Relaxed structures from a DFT study of the aqueous cleavage of the Ti-N bond of Ti(OH)3-NHTi(OH)3 (a cluster model of the oxidised surface of a nitride of Ti) by HF; 3 further explicit waters

They can include metastable forms and fragments. Learned potentials proposed many of the starting structures.

The reactants' complex (1 F, 14 H, 1 N, 9 O and 2 Ti atoms, singlet), relaxed in B3LYP-D4 in a continuum of water:
27
pbc="F F F"
O 0.495 1.188 -1.757
Ti 0.319 1.882 -0.031
O -1.447 2.049 -0.05
O 0.947 3.556 0.357
N 0.253 0.493 1.519
Ti 0.276 -1.557 0.956
O 2.04 -1.314 0.276
O -1.827 -1.294 1.06
O 0.454 -2.545 2.253
F -3.036 0.165 -0.557
O -0.28 -2.631 -0.758
O -1.306 -0.829 -2.303
O 2.464 1.269 0.05
H 1.39 1.084 -2.115
H -2.15 1.345 -0.258
H 0.334 4.283 0.555
H 2.963 1.604 0.811
H 2.759 -1.819 0.687
H -2.349 -0.71 0.403
H -0.621 -0.123 -2.216
H 0.442 -3.088 -1.219
H -0.702 -1.986 -1.435
H 1.066 0.642 2.126
H -2.336 -2.112 1.175
H -2.048 -0.485 -1.743
H -0.575 0.667 2.096
H 2.476 0.267 0.119

The products' complex (1 F, 14 H, 1 N, 9 O and 2 Ti atoms, singlet), relaxed in B3LYP-D4 in a continuum of water:
27
pbc="F F F"
O 2.985 2.183 0.556
Ti 1.542 1.114 0.231
O 1.546 -0.098 -1.089
O 0.155 1.367 1.357
N 0.631 2.526 -1.148
Ti -1.337 -2.087 0.977
O 0.424 -2.218 1.644
O -2.5 -3.06 2.026
O -1.755 -0.452 0.955
F -1.397 -2.76 -0.757
O 2.332 -0.438 1.493
O -0.544 -0.83 -2.565
O -2.064 1.079 -1.296
H 3.811 2.132 0.047
H -3.241 -2.669 2.514
H -0.611 0.729 1.273
H 1.147 2.63 -2.025
H -0.316 2.195 -1.377
H 0.533 3.46 -0.74
H -2.999 1.19 -1.524
H -2.053 0.55 -0.459
H 2.567 -0.15 2.389
H 0.778 -0.393 -1.665
H -1.155 -0.119 -2.255
H -0.852 -1.621 -2.079
H 0.739 -3.094 1.921
H 1.636 -1.163 1.601

An intermediate (1 F, 14 H, 1 N, 9 O and 2 Ti atoms, singlet), relaxed in B3LYP-D4 in a continuum of water:
27
pbc="F F F"
O 2.9 -2.43 -0.522
Ti 1.396 -1.458 -0.224
O 1.27 -1.011 1.524
O -0.084 -2.21 -0.852
N 1.514 0.3 -1.211
Ti -0.36 1.318 -1.648
O -0.008 2.859 -2.138
O -0.302 1.703 0.451
O -2.242 1.04 -1.369
F -0.347 0.281 -3.208
O -1.308 -0.293 2.005
O 2.093 1.717 1.721
O -2.492 -1.315 -0.203
H 2.981 -3.128 -1.192
H -0.755 1.038 1.028
H -1.03 -1.951 -0.634
H 2.143 0.926 -0.696
H 1.954 0.139 -2.124
H 0.574 1.859 0.891
H -2.528 -0.431 -0.678
H -3.314 -1.787 -0.405
H -1.824 -0.162 2.815
H 0.358 -0.805 1.861
H 2.002 0.746 1.822
H 2.084 2.07 2.624
H -2.785 1.752 -1.002
H -1.89 -0.768 1.363
